Relaxed point defects in Rh2As (Pnma)

Each is one defect in a periodic cell, named by the atoms that it adds and removes. Nearby atoms may have rearranged, and its site needn't be the most stable one. Unless it was free, the lattice is the bulk crystal's, which may come from another functional.

One interstitial Ar atom (ArAs24Rh48), relaxed in r2SCAN with the lattice free:
73
Lattice="6.2148 0.0407 7.273 0.1255 0.1543 -14.6479 0.219 11.7756 -0.1237" pbc="T T T"
Ar 0.698 8.746 -13.718
Rh 0.743 1.256 -13.283
Rh 0.501 5.244 -13.269
As 2.037 11.102 -12.107
As 1.744 3.077 -11.891
As 1.753 6.702 -11.687
Rh 1.408 8.953 -10.632
Rh 1.022 1.116 -10.399
Rh 1.003 4.851 -10.338
Rh 3.398 11 -10.058
Rh 3.189 3.044 -9.936
Rh 2.967 6.779 -9.566
As 1.606 8.839 -8.213
As 1.386 1.105 -8.087
As 1.6 4.898 -8.018
Rh 3.735 1.12 -7.908
Rh 4.01 8.799 -7.847
Rh 3.991 4.81 -7.665
Rh 2.341 10.828 -7.012
Rh 2.294 6.951 -6.653
As 4.794 10.982 -6.705
Rh 2.179 2.977 -6.638
As 4.686 2.833 -6.441
As 4.647 6.772 -6.26
Rh 0.245 8.928 -6.228
Rh 0.217 0.981 -5.979
Rh 0.3 5.023 -5.929
Rh 3.93 9.044 -5.159
Rh 3.535 1.043 -4.937
Rh 3.451 4.982 -4.756
As 1.931 11.093 -4.72
Rh 5.833 11.042 -4.504
As 1.674 3.088 -4.363
As 1.656 6.588 -4.391
Rh 5.496 3.061 -4.254
Rh 5.489 6.951 -3.966
Rh 1.559 8.89 -3.859
Rh 1.102 1.102 -3.115
As 5.173 9.147 -3.046
Rh 0.884 4.865 -2.856
As 4.82 1.153 -2.835
Rh 3.463 10.937 -2.793
As 4.811 4.941 -2.743
Rh 3.16 3.076 -2.439
Rh 2.82 6.883 -2.271
As 2.176 9.177 -1.566
Rh 6.218 10.9 -1.431
Rh 6.323 6.939 -1.243
Rh 6.052 3.087 -1.142
As 1.721 1.27 -0.833
Rh 4.353 8.82 -0.772
As 1.654 5.318 -0.662
Rh 4.134 1.183 -0.512
Rh 4.165 5.12 -0.489
Rh 2.582 10.932 0.114
Rh 2.319 3.233 0.464
As 4.972 10.956 0.73
Rh 2.633 7.028 0.816
As 4.72 3.122 0.91
As 4.997 7.004 0.873
Rh 3.715 9.212 2.095
Rh 3.436 0.978 2.392
Rh 3.552 5.02 2.581
Rh 5.773 10.894 3.089
Rh 5.463 2.988 3.153
Rh 5.508 7.042 3.241
As 4.003 8.579 4.328
As 4.731 1.03 4.503
As 4.685 4.827 4.698
Rh 6.038 9.192 5.32
Rh 5.833 2.721 6.157
Rh 5.628 6.592 6.175
Rh 6.182 11.538 6.169
